Relaxed point defects in AgAu2 (Immm)

Each is one defect in a periodic cell, named by the atoms that it adds and removes. Nearby atoms may have rearranged, and its site needn't be the most stable one. Unless it was free, the lattice is the bulk crystal's, which may come from another functional.

Po in place of one Au atom (Ag16Au31Po), relaxed in r2SCAN:
48
Lattice="-5.7707 8.3197 0 -5.7707 -8.3197 0 5.7707 0 8.716" pbc="T T T"
Ag -8.655 0 0.009
Ag -5.771 0 0.039
Ag -2.887 0 0.009
Au -4.284 -6.181 1.396
Au -7.197 -2.099 1.444
Au -4.344 -2.099 1.444
Au -1.487 -2.138 1.396
Au -7.197 2.099 1.444
Au -4.344 2.099 1.444
Au -1.487 2.138 1.396
Au -4.284 6.181 1.396
Au -5.771 -4.182 2.91
Au -2.885 -4.16 2.91
Au -8.559 0 2.925
Au -5.771 0 2.916
Au -2.983 0 2.925
Po 0 0 2.898
Au -5.771 4.182 2.91
Au -2.885 4.16 2.91
Ag -4.285 -6.184 4.41
Ag -1.431 -6.214 4.358
Ag -4.34 -2.106 4.358
Ag -1.485 -2.136 4.41
Ag -4.34 2.106 4.358
Ag -1.485 2.136 4.41
Ag -4.285 6.184 4.41
Ag -1.431 6.214 4.358
Au -2.885 -4.16 5.827
Au 0 -4.163 5.816
Au -5.771 0 5.765
Au -2.89 0 5.81
Au 2.89 0 5.81
Au -2.885 4.16 5.827
Au 0 4.163 5.816
Au 0 0 5.896
Au -1.445 -6.243 7.247
Au -4.326 -2.076 7.247
Au -4.326 2.076 7.247
Au -1.445 6.243 7.247
Au -1.442 -2.077 7.29
Au 1.442 -2.077 7.29
Au -1.442 2.077 7.29
Au 1.442 2.077 7.29
Ag -5.771 0 8.616
Ag -2.885 -4.16 8.689
Ag 0 -4.161 8.699
Ag -2.885 4.16 8.689
Ag 0 4.161 8.699
